Relaxed structures from a DFT study of interstitial O in amorphous In-Zn oxide (In:Zn = 1:3)

They can include metastable forms and reference structures, such as a clean host or a free molecule. Learned potentials proposed many of the starting structures, and made any amorphous part.

A periodic cell (In18O82Zn54), relaxed in r2SCAN:
154
Lattice="12.2725 0 0 0 12.2725 0 0 0 12.2725" pbc="T T T"
Zn 2.104 0.537 0.141
O 11.981 8.99 0.121
O 6.948 1.829 0.232
Zn 2.398 9.317 0.245
Zn 10.016 8.222 0.268
Zn 3.187 3.172 0.436
In 9.021 1.597 0.513
O 4.546 6.83 0.538
O 0.129 12.231 0.498
Zn 5.355 5.038 0.587
O 9.377 10.216 0.596
O 10.935 2.468 0.939
In 10.56 4.503 0.854
O 0.398 4.576 1.142
O 7.204 5.418 1.163
O 1.829 7.665 1.327
Zn 5.167 11.15 1.395
Zn 7.072 7.346 1.514
O 3.893 9.662 1.523
O 2.059 1.955 1.558
Zn 5.773 2.306 1.717
O 4.481 3.76 1.801
O 9.002 7.775 2.048
Zn 0.061 8.674 2.017
O 8.937 0.455 2.244
Zn 0.344 2.71 2.241
O 6.949 10.708 2.189
O 5.045 0.557 2.346
Zn 1.024 5.929 2.342
In 3.813 7.541 2.407
Zn 9.428 10.673 2.522
Zn 0.276 11.864 2.462
Zn 7.846 4.477 2.819
O 9.902 4.724 2.813
Zn 3.238 1.098 2.935
O 11.535 10.234 2.919
Zn 7.094 0.326 2.954
O 7.099 2.728 3.142
O 2.777 5.816 3.111
O 5.872 7.605 3.099
O 8.816 8.796 3.146
O 11.989 7.138 3.227
O 11.927 1.198 3.287
Zn 3.302 10.276 3.29
O 2.116 11.754 3.299
Zn 10.054 0.872 3.796
In 9.903 6.745 3.802
In 6.719 9.414 3.775
In 3.706 4.192 3.851
O 2.75 8.494 3.978
O 7.97 5.905 4.153
O 0.453 3.64 4.287
O 3.93 2.177 4.429
Zn 10.788 3.897 4.357
O 9.408 11.355 4.511
Zn 1.046 7.82 4.599
O 4.835 10.113 4.593
O 6.699 0.371 4.882
O 5.438 4.655 4.942
Zn 6.251 6.446 4.88
In 6.153 2.546 5.022
Zn 0.058 1.774 5.152
O 10.262 2.203 5.23
In 11.033 10.218 5.175
Zn 1.593 11.441 5.184
Zn 4.99 11.931 5.295
O 10.305 8.177 5.386
O 0.772 9.575 5.547
Zn 3.745 8.604 5.584
O 10.313 5.289 5.676
O 7.5 9.506 5.727
O 12.086 12.044 5.652
O 2.908 4.257 5.936
Zn 1.017 4.697 5.865
Zn 8.338 4.941 5.879
Zn 8.014 11.459 5.899
O 3.222 12.209 6.047
O 0.95 6.647 6.126
O 5.052 7.338 6.236
O 7.653 3.205 6.396
Zn 11.401 6.937 6.425
In 3.197 2.226 6.562
Zn 4.16 5.506 6.739
O 7.663 6.502 6.775
O 5.248 1.825 6.928
O 1.122 1.855 6.899
Zn 6.001 9.003 6.886
In 8.853 8.272 6.997
In 9.322 1.995 7.062
O 3.205 9.14 7.406
Zn 1.172 9.337 7.388
Zn 0.092 0.152 7.515
O 10.033 10.032 7.544
O 5.665 10.897 7.515
O 8.176 0.243 7.556
O 0.139 4.525 7.735
Zn 10.473 4.909 7.734
In 3.551 11.188 7.846
Zn 6.412 3.111 7.996
Zn 6.217 0.5 8.147
O 5.446 4.743 8.091
O 10.318 6.901 8.061
O 1.451 11.181 8.192
O 10.835 1.046 8.278
O 2.863 6.065 8.423
O 9.388 3.556 8.481
Zn 0.902 6.232 8.48
O 7.206 8.516 8.488
In 6.721 6.351 8.624
In 0.726 2.786 8.791
O 2.915 3.042 8.773
O 0.562 8.256 8.804
Zn 11.064 9.116 8.94
In 3.473 7.945 9.138
In 9.573 11.739 9.098
Zn 6.416 10.238 9.294
O 4.294 0.061 9.398
O 6.614 1.88 9.55
In 4.002 4.729 9.727
O 5.063 6.736 9.897
O 11.456 10.884 9.922
Zn 3.196 1.57 9.958
O 4.79 9.407 10.042
Zn 9.977 2.78 10.11
O 8.213 6.313 10.066
Zn 10.296 6.492 10.103
Zn 1.064 11.472 10.068
O 8.065 10.659 10.172
O 1.228 1.153 10.304
O 12.261 6.141 10.345
Zn 8.181 8.462 10.315
O 11.869 3.263 10.529
O 10.089 8.441 10.513
Zn 0.437 7.977 10.856
Zn 4.146 10.997 10.918
O 9.958 0.832 11.026
Zn 7.068 3.177 10.976
O 2.421 8.034 10.965
O 5.471 4.178 11.136
Zn 5.693 0.982 11.222
Zn 0.645 4.676 11.412
Zn 5.386 7.959 11.389
O 2.623 4.667 11.482
O 2.33 11.015 11.547
Zn 11.884 1.569 11.633
O 8.905 3.587 11.618
O 3.834 1.528 11.78
Zn 8.166 5.526 11.778
O 5.821 11.397 11.844
In 11.053 10.892 11.937
Zn 2.697 6.495 12.145
O 7.123 8.429 12.081
O 9.998 6.251 12.222
Zn 7.524 10.442 12.23

A periodic cell (In18O82Zn54), relaxed in HSE06:
154
Lattice="12.2725 0 0 0 12.2725 0 0 0 12.2725" pbc="T T T"
Zn 2.097 0.549 0.102
O 11.956 8.92 0.135
O 6.941 1.847 0.225
Zn 2.47 9.309 0.243
Zn 9.993 8.198 0.286
Zn 3.194 3.167 0.427
In 9.009 1.615 0.481
O 0.118 12.232 0.483
Zn 5.356 5.047 0.585
O 4.553 6.843 0.552
O 9.358 10.247 0.584
O 10.916 2.478 0.907
In 10.556 4.503 0.871
O 0.385 4.573 1.138
O 7.198 5.431 1.167
O 1.858 7.668 1.333
Zn 5.243 11.141 1.418
O 2.066 1.943 1.542
Zn 7.075 7.354 1.522
O 3.943 9.661 1.542
Zn 5.766 2.326 1.708
O 4.472 3.772 1.796
Zn 0.125 8.63 2.018
O 9.002 7.783 2.084
O 8.893 0.529 2.233
Zn 0.343 2.693 2.202
O 5.064 0.567 2.334
O 6.987 10.737 2.317
Zn 1.025 5.891 2.371
In 3.818 7.533 2.418
Zn 9.155 10.732 2.478
Zn 0.32 11.877 2.453
Zn 7.836 4.491 2.826
O 9.894 4.723 2.817
Zn 3.258 1.1 2.928
O 11.662 10.208 2.883
Zn 7.062 0.409 2.998
O 2.792 5.805 3.108
O 5.871 7.608 3.111
O 8.811 8.793 3.135
O 7.064 2.746 3.16
O 11.997 7.11 3.248
O 11.929 1.203 3.262
Zn 3.321 10.262 3.297
O 2.155 11.755 3.308
Zn 10.065 0.871 3.767
In 9.908 6.735 3.82
In 6.702 9.388 3.824
In 3.724 4.196 3.856
O 2.764 8.479 3.983
O 7.976 5.911 4.166
O 0.441 3.644 4.296
O 3.927 2.193 4.425
Zn 10.782 3.894 4.364
O 9.431 11.343 4.461
Zn 1.063 7.804 4.616
O 4.835 10.101 4.628
O 6.707 0.393 4.926
O 5.438 4.655 4.947
Zn 6.251 6.441 4.895
In 6.146 2.557 5.041
In 11.095 10.199 4.984
Zn 0.047 1.774 5.137
O 10.252 2.192 5.225
Zn 1.616 11.438 5.186
O 10.309 8.208 5.379
Zn 5.03 11.896 5.373
Zn 3.731 8.608 5.607
O 0.785 9.566 5.552
O 12.094 12.026 5.6
O 10.312 5.303 5.668
O 7.515 9.513 5.741
O 2.914 4.255 5.934
Zn 1.021 4.695 5.873
Zn 8.337 4.956 5.899
Zn 8.067 11.463 5.885
O 0.939 6.647 6.149
O 3.232 12.21 6.068
O 5.046 7.344 6.242
O 7.652 3.21 6.401
Zn 11.389 6.961 6.425
In 3.19 2.227 6.544
Zn 4.149 5.507 6.756
O 7.667 6.528 6.783
O 1.127 1.847 6.897
O 5.23 1.84 6.925
Zn 6.012 8.998 6.883
In 8.867 8.292 7.011
In 9.322 1.987 7.057
O 3.198 9.141 7.436
Zn 1.159 9.337 7.402
Zn 0.075 0.133 7.466
O 8.179 0.251 7.545
O 5.639 10.903 7.497
O 0.16 4.516 7.74
Zn 10.505 4.905 7.72
O 9.964 10.02 7.653
In 3.526 11.187 7.856
Zn 6.396 3.117 7.988
Zn 6.227 0.509 8.122
O 5.445 4.756 8.102
O 10.313 6.888 8.062
O 10.823 1 8.244
O 1.433 11.181 8.193
O 9.417 3.548 8.449
O 2.868 6.076 8.441
Zn 0.902 6.236 8.485
O 7.185 8.508 8.49
In 6.716 6.354 8.619
In 0.744 2.779 8.78
O 2.916 3.05 8.773
O 0.534 8.265 8.818
Zn 11.047 9.129 8.995
In 9.573 11.736 9.101
In 3.483 7.946 9.152
Zn 6.391 10.224 9.264
O 4.284 0.042 9.394
O 6.589 1.882 9.54
In 3.997 4.735 9.729
Zn 3.204 1.566 9.941
O 5.065 6.743 9.894
O 11.44 10.893 9.991
Zn 9.963 2.806 10.104
O 8.194 6.301 10.059
Zn 10.297 6.498 10.108
O 4.783 9.408 10.057
O 8.036 10.68 10.127
Zn 1.049 11.474 10.069
O 1.24 1.149 10.307
O 12.262 6.129 10.347
Zn 8.166 8.419 10.289
O 11.879 3.246 10.497
O 10.056 8.431 10.544
Zn 0.452 7.954 10.863
Zn 4.154 11.01 10.924
O 9.912 0.893 10.981
Zn 7.046 3.174 10.963
O 2.431 8.028 10.968
O 5.463 4.197 11.129
Zn 5.696 0.979 11.227
Zn 0.641 4.652 11.401
Zn 5.392 7.957 11.391
O 2.62 4.672 11.479
Zn 11.839 1.54 11.59
O 8.881 3.6 11.607
O 2.334 11.005 11.553
O 3.84 1.531 11.761
Zn 8.171 5.519 11.779
O 5.832 11.396 11.859
In 11.1 10.82 12.005
O 7.131 8.433 12.077
Zn 7.555 10.448 12.088
O 9.996 6.226 12.225
Zn 2.714 6.492 12.151

A periodic cell (In18O81Zn54), relaxed in r2SCAN:
153
Lattice="12.2725 0 0 0 12.2725 0 0 0 12.2725" pbc="T T T"
Zn 2.116 0.529 0.149
O 6.96 1.815 0.229
O 11.977 8.928 0.155
Zn 2.471 9.297 0.265
Zn 3.233 3.17 0.442
Zn 9.972 8.205 0.392
In 9.037 1.574 0.507
O 0.143 12.204 0.494
Zn 5.42 5.063 0.632
O 4.553 6.818 0.55
O 9.376 10.305 0.568
In 10.582 4.477 0.834
O 10.956 2.442 0.935
O 0.42 4.554 1.135
O 7.244 5.536 1.214
O 1.875 7.677 1.355
Zn 5.299 11.088 1.435
O 2.097 1.946 1.565
Zn 7.316 7.48 1.643
O 3.973 9.646 1.563
Zn 5.806 2.268 1.732
O 4.534 3.742 1.809
Zn 0.108 8.639 2.041
O 8.927 0.464 2.237
Zn 0.361 2.682 2.231
O 9.082 8.167 2.245
O 5.11 0.494 2.389
Zn 1.049 5.881 2.362
In 3.857 7.508 2.428
O 7.084 10.611 2.35
Zn 9.304 10.472 2.521
Zn 0.254 11.819 2.461
Zn 7.851 4.493 2.82
O 9.917 4.742 2.792
Zn 3.269 1.071 2.919
O 11.541 10.179 2.932
Zn 7.151 0.322 2.998
O 2.815 5.777 3.095
O 7.114 2.748 3.153
O 12.042 7.094 3.246
O 5.907 7.614 3.153
O 11.946 1.171 3.279
Zn 3.247 10.239 3.28
O 2.113 11.747 3.298
In 9.887 6.806 3.631
Zn 10.074 0.806 3.762
In 3.743 4.164 3.856
In 6.535 9.441 3.911
O 2.776 8.452 3.998
O 7.999 5.92 4.152
O 0.451 3.637 4.278
Zn 10.782 3.898 4.341
O 3.973 2.141 4.431
O 9.389 11.25 4.441
Zn 1.066 7.8 4.624
O 4.725 10.188 4.664
O 6.713 0.368 4.907
Zn 6.283 6.437 4.925
In 6.194 2.564 5.04
O 5.454 4.654 4.965
Zn 0.054 1.773 5.14
O 10.257 2.17 5.186
In 11.048 10.196 5.185
Zn 1.594 11.448 5.188
Zn 4.931 12.065 5.218
O 10.229 8.171 5.283
Zn 3.713 8.61 5.635
O 0.798 9.564 5.569
O 12.077 12.033 5.646
O 10.334 5.223 5.722
O 7.485 9.486 5.747
O 2.919 4.255 5.928
Zn 1.015 4.676 5.874
Zn 8.38 4.951 5.873
Zn 8.043 11.448 5.886
O 3.202 12.245 6.07
O 0.921 6.636 6.157
Zn 11.338 6.9 6.307
O 5.053 7.354 6.252
O 7.679 3.217 6.412
In 3.208 2.238 6.586
Zn 4.158 5.509 6.761
O 7.657 6.493 6.773
O 5.268 1.815 6.933
O 1.126 1.868 6.884
In 8.867 8.256 6.989
Zn 5.998 8.985 6.953
In 9.367 2.018 7.05
Zn 1.189 9.348 7.42
Zn 0.134 0.151 7.502
O 8.235 0.247 7.53
O 3.231 9.149 7.459
O 10.076 10.01 7.492
O 5.7 10.886 7.563
O 0.17 4.521 7.753
Zn 10.512 4.922 7.769
In 3.59 11.208 7.846
Zn 6.433 3.104 8.006
O 10.347 6.934 8.039
Zn 6.281 0.49 8.129
O 5.456 4.73 8.105
O 1.485 11.194 8.2
O 10.891 1.068 8.259
O 2.893 6.074 8.432
Zn 0.917 6.262 8.442
O 9.408 3.564 8.489
O 7.239 8.492 8.507
In 6.749 6.323 8.641
In 0.721 2.769 8.795
O 2.926 3.032 8.782
O 0.583 8.27 8.835
Zn 11.062 9.094 8.934
In 9.626 11.782 9.1
In 3.509 7.943 9.185
Zn 6.436 10.216 9.312
O 4.309 0.045 9.436
O 6.638 1.87 9.553
In 4.023 4.725 9.749
O 5.102 6.724 9.923
O 11.477 10.884 9.918
Zn 3.209 1.562 9.972
Zn 9.97 2.809 10.13
O 8.255 6.285 10.07
Zn 10.33 6.501 10.136
O 4.84 9.383 10.108
O 8.104 10.684 10.111
Zn 1.098 11.459 10.078
O 1.245 1.141 10.323
O 0.008 6.13 10.335
Zn 8.223 8.417 10.309
O 11.879 3.255 10.538
O 10.117 8.449 10.55
Zn 0.448 7.96 10.875
Zn 4.185 10.985 10.949
O 9.95 0.888 10.975
Zn 7.082 3.174 10.99
O 2.434 8.02 10.99
Zn 5.709 0.971 11.215
O 5.498 4.189 11.171
Zn 0.668 4.666 11.401
Zn 5.461 7.917 11.441
O 2.645 4.657 11.49
Zn 11.883 1.541 11.619
O 2.363 10.997 11.573
O 8.908 3.607 11.657
O 3.86 1.515 11.792
Zn 8.18 5.555 11.813
In 11.115 10.811 11.943
O 5.878 11.386 11.881
O 7.202 8.437 12.086
Zn 7.601 10.464 12.083
O 10.024 6.252 12.248
Zn 2.712 6.481 12.169

A periodic cell (In18O82Zn54, charge -1, net moment 1 μB), relaxed in r2SCAN:
154
Lattice="12.2725 0 0 0 12.2725 0 0 0 12.2725" pbc="T T T"
O 0.346 9.177 0.029
Zn 2.056 0.547 0.063
O 7.019 1.86 0.195
O 9.863 6.433 0.236
O 9.171 11.432 0.215
Zn 2.347 9.365 0.261
In 9.059 1.285 0.412
Zn 3.162 3.17 0.437
O 0.027 12.151 0.353
Zn 5.368 4.985 0.586
O 4.745 6.845 0.608
O 10.85 2.409 0.814
In 10.456 4.469 0.772
Zn 9.006 8.136 0.858
O 0.302 4.512 1.116
O 7.239 5.191 1.221
O 1.926 7.439 1.268
Zn 5.28 11.076 1.402
O 2.042 1.909 1.503
O 10.293 9.477 1.513
O 3.932 9.623 1.508
Zn 5.75 2.275 1.63
O 4.458 3.737 1.806
Zn 12.084 8.561 1.815
Zn 0.258 2.636 2.041
O 5.058 0.516 2.306
Zn 1.023 5.888 2.262
O 7.061 10.705 2.34
Zn 9.113 10.907 2.263
Zn 0.345 11.887 2.284
O 8.841 0.677 2.404
In 3.754 7.475 2.426
Zn 6.975 6.581 2.454
O 8.344 7.959 2.723
O 9.911 4.665 2.786
Zn 3.257 1.081 2.904
Zn 8.012 4.115 2.87
Zn 7.019 0.424 3.047
O 11.93 7.099 3.125
O 12.033 10.165 3.073
O 11.974 1.182 3.204
O 6.942 2.619 3.185
O 2.712 5.77 3.195
O 2.164 11.734 3.239
Zn 3.351 10.246 3.276
O 5.625 7.449 3.502
In 9.822 6.721 3.731
In 6.77 9.24 3.733
Zn 10.131 0.852 3.807
In 3.671 4.17 3.894
O 2.724 8.498 3.986
O 7.874 5.672 4.125
O 0.516 3.646 4.334
Zn 10.891 3.95 4.34
O 3.882 2.158 4.431
O 9.459 11.293 4.395
Zn 0.968 7.875 4.476
O 4.88 10.018 4.587
O 6.676 0.36 4.971
O 5.377 4.58 5.046
Zn 0.127 1.799 5.085
In 6.091 2.516 5.091
Zn 1.608 11.416 5.106
O 10.311 2.25 5.174
Zn 6.24 6.307 5.19
O 10.247 8.203 5.22
In 11.032 10.253 5.273
Zn 5.028 11.79 5.359
O 10.325 5.371 5.599
Zn 3.742 8.515 5.58
O 0.772 9.586 5.569
O 12.127 12.095 5.589
O 7.536 9.501 5.672
Zn 8.093 11.482 5.824
Zn 1.024 4.767 5.868
Zn 8.428 4.876 5.909
O 2.889 4.264 5.996
O 3.227 12.176 6.019
O 0.954 6.721 6.063
Zn 11.399 7.021 6.313
O 7.659 3.179 6.391
O 5.016 7.332 6.449
In 3.199 2.228 6.572
O 7.688 6.471 6.731
Zn 4.106 5.483 6.846
Zn 6.006 9.036 6.804
O 1.16 1.873 6.879
In 8.888 8.306 6.914
O 5.234 1.854 6.984
In 9.407 2.082 7.021
O 3.263 9.16 7.436
Zn 1.246 9.311 7.385
O 10.158 10.047 7.369
O 5.666 10.942 7.411
Zn 0.181 0.155 7.46
O 8.276 0.304 7.485
O 0.159 4.623 7.755
Zn 10.522 5.143 7.829
In 3.534 11.222 7.847
Zn 6.443 3.14 8.011
O 10.36 7.091 8
Zn 6.302 0.527 8.104
O 5.513 4.787 8.132
O 10.984 1.186 8.16
O 1.45 11.168 8.222
O 9.412 3.727 8.361
O 7.281 8.531 8.396
O 2.921 6.096 8.505
Zn 0.946 6.292 8.492
In 0.687 2.801 8.747
In 6.824 6.387 8.651
O 2.917 3.074 8.778
O 0.588 8.266 8.802
Zn 11.099 9.195 8.882
In 3.694 7.961 9.147
Zn 6.451 10.251 9.126
In 9.66 11.995 9.126
O 4.346 0.082 9.365
O 6.673 1.9 9.535
In 4.059 4.703 9.758
Zn 3.176 1.556 9.917
O 8.108 10.755 9.89
O 11.4 10.995 9.915
O 5.227 6.747 9.994
Zn 9.972 3.086 10.058
O 8.335 6.488 10.109
O 4.99 9.416 10.082
Zn 1.014 11.464 10.119
Zn 8.372 8.624 10.162
O 1.218 1.167 10.258
O 12.251 6.197 10.436
O 11.907 3.324 10.502
Zn 10.368 6.711 10.506
O 10.252 8.682 10.618
O 9.858 1.218 10.693
Zn 0.641 8.001 10.797
O 2.622 8.066 10.932
Zn 4.205 10.984 10.877
Zn 7.188 3.186 10.977
O 5.556 4.168 11.129
Zn 5.676 1.08 11.183
Zn 0.693 4.683 11.419
Zn 11.78 1.489 11.473
O 8.935 3.88 11.533
O 2.672 4.69 11.491
Zn 5.663 7.969 11.503
O 2.418 11.084 11.486
O 3.843 1.6 11.728
Zn 8.078 5.678 11.816
Zn 7.546 10.698 11.832
In 10.981 10.47 11.941
O 5.804 11.499 11.852
O 7.447 8.671 11.964
Zn 2.894 6.53 12.086

A periodic cell (In18O82Zn54, charge -1, net moment 1 μB), relaxed in HSE06:
154
Lattice="12.2725 0 0 0 12.2725 0 0 0 12.2725" pbc="T T T"
Zn 2.06 0.563 0.015
O 0.348 9.186 0.024
O 7.043 1.866 0.202
O 9.86 6.428 0.241
Zn 2.349 9.37 0.25
O 9.173 11.438 0.195
O 0.025 12.159 0.336
In 9.067 1.272 0.42
Zn 3.18 3.162 0.434
Zn 5.373 4.988 0.594
O 4.743 6.848 0.615
O 10.831 2.419 0.8
In 10.437 4.472 0.788
Zn 9.006 8.146 0.86
O 0.278 4.516 1.117
O 7.237 5.199 1.231
O 1.926 7.434 1.269
Zn 5.297 11.071 1.401
O 2.039 1.899 1.484
O 10.296 9.481 1.49
O 3.933 9.623 1.507
Zn 5.77 2.266 1.648
O 4.472 3.724 1.802
Zn 12.06 8.543 1.792
Zn 0.248 2.625 2.009
Zn 9.11 10.892 2.247
O 5.067 0.508 2.308
Zn 1.022 5.889 2.264
Zn 0.373 11.932 2.265
O 8.854 0.647 2.402
In 3.745 7.473 2.423
O 7.063 10.686 2.359
Zn 6.985 6.592 2.463
O 8.354 7.959 2.734
O 9.905 4.67 2.795
Zn 3.261 1.078 2.894
Zn 7.995 4.129 2.876
Zn 7.032 0.405 3.062
O 11.92 7.101 3.12
O 12.046 10.184 3.066
O 11.968 1.197 3.203
O 6.965 2.599 3.198
O 2.73 5.749 3.169
O 2.167 11.728 3.243
Zn 3.351 10.235 3.269
O 5.617 7.455 3.493
In 9.816 6.719 3.74
In 6.767 9.227 3.741
Zn 10.133 0.837 3.819
In 3.697 4.174 3.891
O 2.715 8.491 3.978
O 7.876 5.681 4.133
O 3.869 2.167 4.422
O 0.497 3.65 4.377
Zn 10.875 3.945 4.354
O 9.473 11.287 4.423
Zn 0.953 7.883 4.476
O 4.878 10.007 4.589
O 6.673 0.355 4.98
O 5.406 4.551 5.008
Zn 0.105 1.811 5.099
In 6.101 2.504 5.088
Zn 1.6 11.428 5.108
O 10.288 2.243 5.185
Zn 6.221 6.295 5.188
O 10.245 8.198 5.217
In 11.02 10.26 5.327
Zn 5.033 11.77 5.373
O 10.311 5.367 5.607
Zn 3.736 8.52 5.572
O 0.752 9.594 5.568
O 12.131 12.106 5.599
O 7.536 9.479 5.665
Zn 8.088 11.469 5.837
Zn 1.043 4.779 5.878
Zn 8.41 4.877 5.917
O 2.914 4.273 5.993
O 3.228 12.175 6.022
O 0.947 6.733 6.058
Zn 11.391 7.019 6.315
O 7.652 3.169 6.397
O 4.998 7.326 6.433
In 3.201 2.235 6.544
O 7.667 6.468 6.74
Zn 6.012 9.017 6.798
O 1.178 1.887 6.913
Zn 4.079 5.505 6.889
In 8.886 8.279 6.907
O 5.22 1.86 6.968
In 9.391 2.065 7.026
O 3.265 9.156 7.447
Zn 1.253 9.316 7.385
O 10.147 10.012 7.359
O 5.657 10.928 7.404
Zn 0.182 0.177 7.472
O 8.257 0.3 7.496
O 0.182 4.634 7.767
Zn 10.537 5.118 7.805
In 3.527 11.216 7.836
Zn 6.419 3.145 8.001
O 10.348 7.069 7.992
Zn 6.285 0.534 8.099
O 10.938 1.139 8.149
O 5.511 4.802 8.144
O 1.453 11.171 8.217
O 9.43 3.707 8.348
O 7.281 8.523 8.385
O 2.921 6.109 8.532
Zn 0.939 6.306 8.517
In 6.822 6.391 8.659
In 0.756 2.843 8.762
O 2.946 3.096 8.792
O 0.57 8.278 8.797
Zn 11.085 9.206 8.89
Zn 6.446 10.233 9.112
In 3.692 7.969 9.158
In 9.64 12.01 9.152
O 4.35 0.069 9.337
O 6.654 1.912 9.534
In 4.073 4.718 9.776
Zn 3.203 1.551 9.897
O 8.102 10.753 9.874
O 11.384 11.005 9.925
O 5.224 6.761 9.985
Zn 9.992 3.095 10.057
O 8.321 6.492 10.107
O 4.983 9.418 10.08
Zn 1.01 11.467 10.112
Zn 8.369 8.612 10.162
O 1.241 1.17 10.251
O 12.252 6.202 10.449
O 11.934 3.318 10.485
Zn 10.366 6.718 10.52
O 10.249 8.684 10.616
O 9.845 1.23 10.697
Zn 0.641 8.011 10.793
O 2.62 8.066 10.928
Zn 4.215 11 10.866
Zn 7.197 3.184 10.98
O 5.58 4.201 11.126
Zn 5.698 1.081 11.198
Zn 11.768 1.485 11.45
Zn 0.691 4.687 11.431
O 8.947 3.9 11.519
O 2.679 4.693 11.496
Zn 5.652 7.976 11.504
O 2.425 11.085 11.472
O 3.861 1.605 11.71
Zn 8.084 5.68 11.819
Zn 7.555 10.691 11.81
In 10.981 10.471 11.942
O 5.812 11.499 11.851
O 7.442 8.667 11.96
Zn 2.902 6.537 12.089

A periodic cell (In18O82Zn54, charge -2), relaxed in r2SCAN:
154
Lattice="12.2725 0 0 0 12.2725 0 0 0 12.2725" pbc="T T T"
Zn 2.033 0.53 0.119
O 0.313 9.167 0.097
O 7.012 1.857 0.174
O 9.836 6.408 0.206
O 9.156 11.482 0.165
Zn 2.309 9.341 0.32
In 9.059 1.308 0.387
Zn 3.171 3.17 0.436
O 0.018 12.147 0.375
Zn 5.383 4.971 0.578
O 4.781 6.834 0.609
O 10.855 2.42 0.803
In 10.463 4.475 0.763
Zn 8.935 8.094 0.828
O 0.307 4.532 1.125
O 7.252 5.166 1.218
O 1.99 7.428 1.244
O 10.151 9.448 1.401
Zn 5.283 11.073 1.407
O 2.052 1.933 1.509
O 3.952 9.61 1.519
Zn 5.766 2.274 1.622
O 4.472 3.735 1.803
Zn 11.919 8.746 1.949
Zn 0.263 2.637 2.038
Zn 1.007 5.968 2.235
Zn 9.116 10.907 2.222
O 5.084 0.522 2.3
O 7.061 10.698 2.338
Zn 0.321 11.828 2.339
O 8.845 0.679 2.38
In 3.769 7.462 2.431
Zn 6.966 6.545 2.461
O 8.322 7.929 2.731
O 9.927 4.661 2.783
Zn 3.284 1.096 2.901
Zn 8.038 4.098 2.87
Zn 7.035 0.416 3.047
O 11.907 7.128 3.116
O 11.979 1.189 3.195
O 6.956 2.613 3.182
O 2.703 5.76 3.175
O 12.115 10.193 3.224
O 2.231 11.765 3.232
Zn 3.356 10.238 3.281
O 5.629 7.431 3.511
In 9.821 6.719 3.733
In 6.779 9.227 3.727
Zn 10.137 0.852 3.784
In 3.666 4.175 3.892
O 2.734 8.494 3.986
O 7.881 5.647 4.128
Zn 10.908 3.95 4.338
O 3.899 2.169 4.432
O 0.528 3.631 4.359
O 9.451 11.311 4.387
Zn 0.939 7.963 4.456
O 4.895 9.999 4.608
O 6.673 0.359 4.97
O 5.381 4.579 5.034
Zn 0.133 1.785 5.083
In 6.094 2.516 5.083
Zn 1.596 11.37 5.052
O 10.302 2.253 5.157
Zn 6.244 6.303 5.196
O 10.25 8.211 5.214
In 11.092 10.259 5.15
Zn 5.02 11.789 5.346
O 10.333 5.368 5.599
Zn 3.711 8.509 5.6
O 12.151 12.109 5.595
O 7.538 9.504 5.667
O 0.814 9.585 5.667
Zn 8.113 11.482 5.815
Zn 1.034 4.79 5.861
Zn 8.434 4.874 5.912
O 2.896 4.262 6.001
O 0.962 6.732 6.011
O 3.225 12.176 6.016
Zn 11.422 7.047 6.304
O 7.66 3.176 6.391
O 5.009 7.328 6.452
In 3.201 2.219 6.568
O 7.695 6.48 6.719
Zn 4.093 5.496 6.846
Zn 5.994 9.051 6.782
O 1.169 1.873 6.896
In 8.903 8.334 6.907
O 5.236 1.852 6.981
In 9.42 2.077 7.01
O 10.16 10.065 7.373
O 5.67 10.955 7.416
Zn 0.202 0.138 7.459
O 8.285 0.307 7.473
O 3.28 9.169 7.455
Zn 1.252 9.325 7.463
O 0.173 4.633 7.758
Zn 10.534 5.146 7.791
In 3.539 11.239 7.848
Zn 6.437 3.139 8.002
O 10.372 7.094 7.982
Zn 6.325 0.523 8.081
O 10.996 1.177 8.147
O 5.511 4.789 8.118
O 9.432 3.728 8.342
O 1.47 11.182 8.275
O 7.271 8.535 8.381
O 2.909 6.093 8.507
Zn 0.93 6.288 8.543
In 6.81 6.4 8.63
In 0.692 2.8 8.748
O 2.925 3.064 8.789
O 0.593 8.257 8.854
Zn 11.103 9.195 8.866
Zn 6.435 10.247 9.13
In 9.674 11.978 9.107
In 3.672 7.962 9.156
O 4.335 0.071 9.393
O 6.668 1.891 9.518
In 4.06 4.698 9.748
Zn 3.162 1.546 9.94
O 8.101 10.758 9.87
O 11.407 10.99 9.926
Zn 9.987 3.089 10.041
O 5.212 6.744 9.98
O 8.32 6.473 10.089
Zn 8.367 8.624 10.143
O 4.975 9.414 10.082
Zn 1.015 11.462 10.167
O 1.212 1.169 10.277
O 11.916 3.33 10.5
O 12.246 6.194 10.46
Zn 10.358 6.705 10.491
O 10.246 8.67 10.578
O 9.872 1.226 10.665
Zn 0.619 8 10.864
O 2.611 8.067 10.94
Zn 4.182 10.967 10.9
Zn 7.187 3.169 10.951
O 5.571 4.177 11.111
Zn 5.667 1.061 11.171
Zn 0.702 4.678 11.433
Zn 11.78 1.477 11.474
O 8.933 3.853 11.52
O 2.683 4.684 11.484
Zn 5.645 7.97 11.49
O 2.409 11.071 11.54
O 3.848 1.595 11.742
Zn 8.065 5.645 11.791
Zn 7.548 10.7 11.818
O 7.416 8.673 11.926
In 10.953 10.456 11.938
O 5.798 11.487 11.85
Zn 2.933 6.523 12.072
